Relaxed structures from a DFT study of As on Ge's site at the 90° Shockley partial in Ge (Fd-3m)

They can include metastable forms and reference structures, such as a clean host or a free molecule. Learned potentials proposed many of the starting structures, and made any amorphous part.

Carriers that the clean core traps (Ge576, charge +2), relaxed in r2SCAN:
576
Lattice="19.6782 -19.7375 0.0104 21.9969 19.7375 -0.0297 0 0 16.0607" pbc="T T T"
Ge 20.497 -16.852 0.015
Ge 22.783 -16.018 0.014
Ge 15.727 -13.563 0.011
Ge 22.688 -13.556 0.009
Ge 18.046 -12.736 0.013
Ge 24.97 -12.694 0.007
Ge 11.006 -10.295 0.016
Ge 18.015 -10.266 0.009
Ge 24.943 -10.248 0.003
Ge 20.337 -9.45 0.006
Ge 20.371 -6.984 0.008
Ge 27.267 -6.992 -0.006
Ge 15.728 -6.159 0.002
Ge 22.695 -6.163 0.003
Ge 29.576 -6.194 0.015
Ge 8.616 -6.143 0.009
Ge 8.53 -3.666 -0.001
Ge 15.833 -3.689 0.004
Ge 22.806 -3.698 0.005
Ge 29.61 -3.748 0.024
Ge 3.832 -2.876 0.021
Ge 18.205 -2.88 0.002
Ge 25.137 -2.877 -0.006
Ge 18.525 -0.425 0.011
Ge 1.126 0.415 0.03
Ge 20.858 0.416 -0.011
Ge 35.519 2.818 0.002
Ge 7.671 2.918 -0.004
Ge 21.158 2.871 0.001
Ge 14.361 3.017 0.016
Ge 30.622 3.588 0.036
Ge 23.504 3.701 -0.001
Ge 37.821 3.707 -0.007
Ge 16.664 3.761 0.003
Ge 30.651 6.091 0.013
Ge 16.726 6.199 0.007
Ge 23.617 6.165 -0.001
Ge 32.997 6.937 -0.011
Ge 19.032 7.003 -0.002
Ge 25.957 6.975 0
Ge 25.988 9.446 -0.002
Ge 12.159 9.455 -0.014
Ge 19.053 9.454 0.002
Ge 14.461 10.25 0.022
Ge 21.357 10.279 -0.007
Ge 28.32 10.262 0.009
Ge 21.319 12.741 -0.009
Ge 28.294 12.741 -0.004
Ge 16.722 13.503 -0.016
Ge 23.625 13.564 -0.011
Ge 23.523 16.028 -0.013
Ge 18.895 16.832 -0.017
Ge 3.49 -0.411 0.082
Ge 7.949 0.449 0.073
Ge 14.433 12.684 0.055
Ge 31.92 -2.986 0.152
Ge 13.928 0.64 0.276
Ge 32.484 -0.644 0.681
Ge 11.606 0.647 1.305
Ge 34.794 -0.636 1.723
Ge 11.043 2.999 1.843
Ge 12.198 -6.083 1.944
Ge 12.235 -3.578 1.877
Ge 24.344 0.406 1.935
Ge 8.716 7.065 1.939
Ge 17.037 -16.853 2.021
Ge 19.334 -16.015 2.023
Ge 19.225 -13.554 2.017
Ge 26.12 -13.525 1.999
Ge 14.499 -12.793 2.017
Ge 21.53 -12.732 2.014
Ge 14.498 -10.296 2.01
Ge 21.496 -10.27 2.011
Ge 28.375 -10.249 1.982
Ge 16.836 -9.462 2.018
Ge 30.691 -9.497 2.002
Ge 9.839 -9.435 2.025
Ge 23.801 -9.44 2.011
Ge 30.682 -7.077 2.008
Ge 16.872 -6.981 2.022
Ge 23.831 -6.984 2.011
Ge 9.845 -6.925 2.013
Ge 19.216 -6.169 2.016
Ge 26.142 -6.17 2.002
Ge 5.035 -3.686 2.034
Ge 19.328 -3.699 2.022
Ge 26.236 -3.714 2.005
Ge 35.221 -3.025 2.008
Ge 21.676 -2.875 2.009
Ge 28.549 -2.914 2.04
Ge 7.358 -2.826 2.043
Ge 14.678 -2.817 1.989
Ge 28.81 -0.451 1.958
Ge 21.972 -0.417 1.99
Ge 17.493 0.421 2.04
Ge 39.364 0.418 1.986
Ge 4.261 2.89 2.015
Ge 17.723 2.879 2.016
Ge 24.665 2.861 1.994
Ge 34.168 3.533 1.998
Ge 27.057 3.647 1.987
Ge 20.044 3.701 2.01
Ge 6.509 3.768 1.981
Ge 13.274 3.894 1.997
Ge 27.133 6.13 1.997
Ge 34.156 6.055 1.992
Ge 20.153 6.162 2.008
Ge 13.3 6.3 2.011
Ge 29.493 6.923 2.037
Ge 15.612 7.03 2.014
Ge 22.472 6.992 2.005
Ge 29.51 9.428 2.014
Ge 15.614 9.459 2.026
Ge 22.506 9.458 2.005
Ge 17.908 10.276 2.008
Ge 24.827 10.279 2.002
Ge 17.867 12.723 2.006
Ge 24.8 12.749 2.001
Ge 20.157 13.553 2
Ge 27.12 13.581 2.003
Ge 20.05 16.008 1.991
Ge 22.332 16.847 1.992
Ge 22.012 19.312 2.001
Ge 32.971 -6.285 2.099
Ge 15.179 -0.385 2.087
Ge 4.668 0.436 2.088
Ge 31.709 2.764 2.113
Ge 32.953 -3.86 2.159
Ge 7.081 -0.355 2.197
Ge 31.103 0.353 2.415
Ge 11.742 -0.358 3.608
Ge 35.756 0.352 3.825
Ge 11.131 -2.765 3.911
Ge 38.169 -0.438 3.935
Ge 27.668 0.381 3.936
Ge 9.889 3.851 3.864
Ge 9.871 6.275 3.924
Ge 20.505 -16.848 4.03
Ge 22.788 -16.011 4.031
Ge 15.72 -13.581 4.02
Ge 22.683 -13.556 4.023
Ge 18.04 -12.749 4.022
Ge 24.974 -12.729 4.017
Ge 11.005 -10.302 4.028
Ge 18.015 -10.28 4.021
Ge 24.935 -10.281 4.015
Ge 20.337 -9.459 4.018
Ge 27.23 -9.468 3.997
Ge 13.332 -9.429 4.009
Ge 20.373 -6.994 4.019
Ge 27.232 -7.038 4.009
Ge 13.349 -6.924 3.986
Ge 29.543 -6.308 4.011
Ge 22.693 -6.166 4.016
Ge 8.685 -6.055 4.031
Ge 15.71 -6.131 4.027
Ge 29.569 -3.902 4.025
Ge 36.331 -3.774 4.042
Ge 22.802 -3.705 4.014
Ge 15.789 -3.649 4.036
Ge 8.672 -3.533 4.024
Ge 3.803 -2.886 4.031
Ge 18.182 -2.865 4.03
Ge 25.124 -2.884 4.007
Ge 3.472 -0.42 4.037
Ge 25.354 -0.425 3.983
Ge 1.145 0.424 4.011
Ge 20.876 0.414 4.033
Ge 28.167 2.814 4.035
Ge 35.481 2.824 3.979
Ge 14.296 2.906 3.982
Ge 21.171 2.872 4.014
Ge 7.62 3.018 4.015
Ge 16.609 3.708 4.018
Ge 23.519 3.697 4.001
Ge 37.803 3.685 3.989
Ge 16.703 6.163 4.021
Ge 23.629 6.168 4.007
Ge 32.997 6.926 4.011
Ge 19.013 6.979 4.013
Ge 25.972 6.981 4.001
Ge 12.162 7.067 4.016
Ge 19.042 9.435 4.012
Ge 12.152 9.487 4.021
Ge 26.007 9.462 4.004
Ge 14.468 10.24 4.041
Ge 21.346 10.268 4.012
Ge 28.344 10.296 4.013
Ge 21.31 12.73 4.008
Ge 28.341 12.794 4.005
Ge 16.721 13.519 4.024
Ge 23.614 13.553 4.005
Ge 23.503 16.014 3.999
Ge 18.9 16.845 3.997
Ge 18.504 -0.409 4.088
Ge 14.035 0.444 4.066
Ge 30.609 3.578 4.148
Ge 30.645 6.082 4.08
Ge 14.448 12.663 4.073
Ge 31.8 -3.007 4.18
Ge 8.046 0.629 4.3
Ge 31.239 -0.654 4.718
Ge 10.358 0.636 5.341
Ge 28.918 -0.646 5.748
Ge 34.889 -0.453 5.949
Ge 39.346 0.41 5.94
Ge 10.923 2.978 5.872
Ge 17.01 -16.862 6.032
Ge 19.315 -16.028 6.036
Ge 19.214 -13.564 6.034
Ge 26.118 -13.509 6.039
Ge 14.547 -12.741 6.027
Ge 21.521 -12.743 6.031
Ge 14.522 -10.262 6.014
Ge 21.486 -10.281 6.03
Ge 28.382 -10.259 6.001
Ge 23.791 -9.459 6.021
Ge 30.685 -9.465 6.037
Ge 9.838 -9.442 6.037
Ge 16.854 -9.447 6.025
Ge 16.887 -6.976 6.023
Ge 23.813 -7.007 6.025
Ge 30.678 -7.043 6.043
Ge 9.845 -6.937 6.034
Ge 19.228 -6.167 6.024
Ge 26.119 -6.206 6.016
Ge 12.192 -6.09 6.01
Ge 26.181 -3.767 6.02
Ge 5.018 -3.707 6.029
Ge 19.342 -3.703 6.025
Ge 12.222 -3.587 5.985
Ge 28.484 -3.024 6.006
Ge 21.688 -2.874 6.022
Ge 35.169 -2.923 6.026
Ge 7.321 -2.821 6.02
Ge 21.99 -0.419 6.034
Ge 24.323 0.422 6.013
Ge 4.265 2.902 6.029
Ge 17.71 2.873 6.029
Ge 24.64 2.877 6.022
Ge 13.234 3.739 5.998
Ge 20.041 3.694 6.018
Ge 27.011 3.687 6.019
Ge 34.31 3.665 6.023
Ge 6.52 3.791 6.043
Ge 34.226 6.142 6.014
Ge 13.268 6.185 6.008
Ge 20.15 6.16 6.021
Ge 27.116 6.158 6.021
Ge 8.731 7.044 5.958
Ge 15.577 6.985 6.029
Ge 22.474 6.982 6.015
Ge 15.597 9.426 6.045
Ge 22.506 9.448 6.016
Ge 29.5 9.454 6.029
Ge 17.9 10.243 6.02
Ge 24.827 10.266 6.014
Ge 17.871 12.689 6.016
Ge 24.794 12.736 6.01
Ge 20.152 13.553 6.013
Ge 27.113 13.563 6.011
Ge 20.056 16.015 6.009
Ge 22.341 16.851 6.008
Ge 22.032 19.321 5.982
Ge 32.979 -6.27 6.086
Ge 32.951 -3.848 6.141
Ge 14.633 -2.816 6.068
Ge 6.801 -0.382 6.13
Ge 4.499 0.432 6.069
Ge 17.322 0.426 6.096
Ge 31.987 2.8 6.136
Ge 29.468 6.965 6.052
Ge 14.896 -0.348 6.204
Ge 32.612 0.387 6.433
Ge 10.227 -0.39 7.621
Ge 27.951 0.344 7.849
Ge 10.855 -2.802 7.917
Ge 36.036 0.379 7.923
Ge 9.891 3.839 7.913
Ge 20.497 -16.852 8.045
Ge 22.783 -16.018 8.044
Ge 15.727 -13.563 8.042
Ge 22.687 -13.555 8.039
Ge 18.046 -12.736 8.043
Ge 24.97 -12.694 8.037
Ge 11.007 -10.295 8.046
Ge 18.015 -10.266 8.039
Ge 24.943 -10.248 8.033
Ge 13.342 -9.453 8.024
Ge 20.337 -9.45 8.037
Ge 27.247 -9.434 8.008
Ge 13.376 -6.965 8.001
Ge 20.371 -6.984 8.038
Ge 27.267 -6.992 8.025
Ge 15.729 -6.159 8.033
Ge 22.695 -6.163 8.033
Ge 29.576 -6.194 8.045
Ge 8.616 -6.142 8.04
Ge 36.32 -3.796 8.009
Ge 8.53 -3.666 8.029
Ge 15.834 -3.688 8.034
Ge 22.806 -3.698 8.035
Ge 18.206 -2.879 8.032
Ge 25.138 -2.877 8.025
Ge 18.525 -0.425 8.041
Ge 25.526 -0.43 7.957
Ge 38.339 -0.435 7.984
Ge 20.859 0.416 8.019
Ge 28.212 2.813 7.985
Ge 35.518 2.818 8.033
Ge 7.671 2.919 8.026
Ge 21.158 2.871 8.032
Ge 14.361 3.017 8.046
Ge 23.504 3.701 8.029
Ge 37.821 3.707 8.024
Ge 16.664 3.761 8.033
Ge 30.651 6.091 8.044
Ge 16.726 6.2 8.037
Ge 23.617 6.166 8.029
Ge 9.864 6.261 7.967
Ge 32.997 6.937 8.019
Ge 12.165 7.033 8.01
Ge 19.032 7.003 8.029
Ge 25.958 6.975 8.03
Ge 25.988 9.446 8.028
Ge 12.159 9.455 8.017
Ge 19.053 9.454 8.032
Ge 21.357 10.279 8.024
Ge 28.32 10.262 8.04
Ge 21.319 12.741 8.021
Ge 28.294 12.742 8.026
Ge 16.722 13.504 8.014
Ge 23.625 13.564 8.019
Ge 23.524 16.028 8.017
Ge 18.895 16.833 8.013
Ge 29.61 -3.747 8.055
Ge 3.832 -2.876 8.051
Ge 3.49 -0.411 8.113
Ge 1.125 0.415 8.06
Ge 7.949 0.449 8.103
Ge 30.622 3.587 8.069
Ge 14.461 10.25 8.052
Ge 14.433 12.684 8.085
Ge 31.92 -2.986 8.181
Ge 13.928 0.64 8.306
Ge 32.482 -0.643 8.711
Ge 11.606 0.647 9.335
Ge 34.793 -0.634 9.754
Ge 12.235 -3.578 9.907
Ge 11.043 2.999 9.873
Ge 19.226 -13.554 10.048
Ge 26.12 -13.525 10.029
Ge 14.5 -12.793 10.048
Ge 21.53 -12.732 10.045
Ge 14.498 -10.296 10.04
Ge 21.496 -10.27 10.041
Ge 28.375 -10.249 10.013
Ge 16.835 -9.462 10.049
Ge 30.691 -9.497 10.032
Ge 23.801 -9.439 10.042
Ge 30.682 -7.077 10.038
Ge 23.832 -6.984 10.041
Ge 9.845 -6.925 10.043
Ge 19.216 -6.17 10.047
Ge 26.142 -6.169 10.032
Ge 12.198 -6.083 9.974
Ge 26.237 -3.713 10.036
Ge 35.22 -3.023 10.038
Ge 21.676 -2.875 10.039
Ge 14.678 -2.817 10.019
Ge 21.972 -0.417 10.021
Ge 28.81 -0.449 9.988
Ge 24.344 0.406 9.966
Ge 39.364 0.419 10.016
Ge 4.261 2.89 10.045
Ge 17.723 2.88 10.046
Ge 24.665 2.862 10.024
Ge 34.17 3.533 10.029
Ge 27.057 3.646 10.018
Ge 20.043 3.702 10.04
Ge 6.509 3.768 10.011
Ge 13.274 3.894 10.028
Ge 27.133 6.129 10.027
Ge 34.156 6.055 10.022
Ge 20.153 6.163 10.038
Ge 13.3 6.3 10.042
Ge 15.612 7.03 10.045
Ge 22.472 6.992 10.035
Ge 8.716 7.065 9.969
Ge 29.51 9.429 10.045
Ge 22.506 9.458 10.035
Ge 17.908 10.276 10.038
Ge 24.827 10.279 10.033
Ge 17.867 12.724 10.036
Ge 24.8 12.749 10.031
Ge 20.157 13.553 10.03
Ge 27.12 13.581 10.033
Ge 20.05 16.008 10.021
Ge 22.333 16.847 10.022
Ge 22.013 19.312 10.031
Ge 17.037 -16.853 10.051
Ge 19.334 -16.015 10.054
Ge 9.84 -9.435 10.056
Ge 16.872 -6.981 10.052
Ge 32.971 -6.284 10.13
Ge 5.035 -3.686 10.065
Ge 19.328 -3.699 10.052
Ge 28.549 -2.912 10.071
Ge 7.358 -2.826 10.074
Ge 15.179 -0.385 10.117
Ge 4.668 0.435 10.118
Ge 17.493 0.421 10.07
Ge 31.712 2.763 10.143
Ge 29.493 6.924 10.067
Ge 15.614 9.46 10.056
Ge 32.953 -3.86 10.19
Ge 7.081 -0.355 10.227
Ge 31.103 0.354 10.446
Ge 11.742 -0.358 11.638
Ge 11.131 -2.765 11.941
Ge 35.757 0.352 11.856
Ge 9.889 3.851 11.894
Ge 15.72 -13.581 12.05
Ge 24.974 -12.729 12.047
Ge 24.935 -10.281 12.045
Ge 20.337 -9.459 12.049
Ge 27.23 -9.467 12.028
Ge 13.332 -9.428 12.039
Ge 20.373 -6.994 12.049
Ge 27.232 -7.038 12.039
Ge 13.35 -6.923 12.017
Ge 29.543 -6.308 12.042
Ge 22.693 -6.166 12.046
Ge 22.803 -3.705 12.044
Ge 25.124 -2.884 12.038
Ge 25.354 -0.425 12.013
Ge 38.17 -0.438 11.965
Ge 1.146 0.424 12.042
Ge 27.667 0.382 11.967
Ge 35.481 2.824 12.01
Ge 14.296 2.907 12.012
Ge 21.171 2.872 12.044
Ge 7.62 3.018 12.045
Ge 16.609 3.708 12.048
Ge 23.518 3.697 12.031
Ge 37.803 3.686 12.019
Ge 23.629 6.168 12.037
Ge 9.871 6.275 11.954
Ge 32.997 6.926 12.041
Ge 19.013 6.979 12.043
Ge 25.973 6.98 12.032
Ge 12.162 7.067 12.046
Ge 19.042 9.435 12.042
Ge 26.007 9.462 12.035
Ge 21.346 10.268 12.042
Ge 28.344 10.296 12.043
Ge 21.31 12.73 12.039
Ge 28.341 12.794 12.036
Ge 23.614 13.553 12.036
Ge 23.504 16.014 12.029
Ge 18.9 16.845 12.028
Ge 20.505 -16.848 12.06
Ge 22.789 -16.011 12.062
Ge 22.683 -13.556 12.053
Ge 18.041 -12.749 12.052
Ge 11.005 -10.302 12.058
Ge 18.015 -10.28 12.051
Ge 8.685 -6.055 12.061
Ge 15.711 -6.131 12.057
Ge 29.57 -3.902 12.056
Ge 36.331 -3.774 12.072
Ge 15.789 -3.648 12.066
Ge 8.672 -3.533 12.055
Ge 3.804 -2.886 12.062
Ge 18.182 -2.864 12.06
Ge 3.472 -0.42 12.067
Ge 18.504 -0.409 12.118
Ge 14.036 0.445 12.096
Ge 20.876 0.414 12.063
Ge 28.167 2.814 12.065
Ge 30.645 6.082 12.11
Ge 16.703 6.163 12.051
Ge 12.152 9.487 12.052
Ge 14.468 10.24 12.071
Ge 14.448 12.664 12.104
Ge 16.721 13.519 12.054
Ge 31.8 -3.006 12.211
Ge 30.609 3.577 12.177
Ge 8.046 0.629 12.33
Ge 31.238 -0.653 12.748
Ge 10.358 0.636 13.371
Ge 28.918 -0.645 13.779
Ge 10.923 2.978 13.902
Ge 14.522 -10.262 14.044
Ge 28.382 -10.259 14.031
Ge 26.119 -6.206 14.047
Ge 12.192 -6.091 14.04
Ge 12.222 -3.588 14.016
Ge 28.484 -3.024 14.037
Ge 34.89 -0.454 13.98
Ge 24.323 0.422 14.043
Ge 39.346 0.41 13.971
Ge 13.234 3.739 14.029
Ge 20.041 3.694 14.049
Ge 27.011 3.686 14.049
Ge 34.226 6.142 14.044
Ge 13.268 6.185 14.038
Ge 8.731 7.044 13.988
Ge 22.474 6.982 14.045
Ge 22.506 9.448 14.047
Ge 24.827 10.266 14.044
Ge 17.871 12.688 14.047
Ge 24.794 12.736 14.04
Ge 20.152 13.553 14.044
Ge 27.113 13.562 14.042
Ge 20.056 16.015 14.038
Ge 22.341 16.851 14.038
Ge 22.032 19.32 14.012
Ge 17.01 -16.862 14.061
Ge 19.316 -16.028 14.066
Ge 19.215 -13.564 14.064
Ge 26.119 -13.509 14.069
Ge 14.547 -12.741 14.057
Ge 21.521 -12.743 14.062
Ge 21.486 -10.281 14.06
Ge 23.791 -9.459 14.052
Ge 30.685 -9.465 14.067
Ge 9.838 -9.442 14.067
Ge 16.854 -9.447 14.056
Ge 16.887 -6.976 14.054
Ge 23.813 -7.007 14.055
Ge 30.678 -7.043 14.074
Ge 9.845 -6.937 14.065
Ge 32.979 -6.27 14.117
Ge 19.228 -6.168 14.054
Ge 26.182 -3.767 14.05
Ge 5.018 -3.707 14.059
Ge 19.342 -3.703 14.055
Ge 21.688 -2.875 14.052
Ge 35.169 -2.924 14.057
Ge 7.321 -2.821 14.051
Ge 14.633 -2.816 14.098
Ge 21.99 -0.419 14.065
Ge 4.499 0.432 14.1
Ge 17.322 0.426 14.127
Ge 4.265 2.902 14.059
Ge 17.71 2.872 14.059
Ge 24.64 2.877 14.051
Ge 34.31 3.665 14.055
Ge 6.52 3.791 14.074
Ge 20.15 6.159 14.051
Ge 27.115 6.157 14.052
Ge 15.577 6.984 14.059
Ge 29.468 6.965 14.083
Ge 15.597 9.426 14.075
Ge 29.5 9.454 14.06
Ge 17.9 10.243 14.05
Ge 32.951 -3.847 14.171
Ge 6.801 -0.383 14.16
Ge 14.896 -0.348 14.235
Ge 31.988 2.799 14.167
Ge 32.613 0.386 14.463
Ge 10.227 -0.39 15.652
Ge 10.854 -2.802 15.948
Ge 27.951 0.344 15.88
Ge 9.891 3.839 15.943
Ge 27.247 -9.434 16.039
Ge 13.375 -6.965 16.032
Ge 36.32 -3.798 16.04
Ge 25.526 -0.43 15.988
Ge 38.339 -0.436 16.014
Ge 36.036 0.379 15.953
Ge 28.212 2.813 16.015
Ge 9.864 6.261 15.997
Ge 12.165 7.033 16.04
Ge 13.342 -9.454 16.054
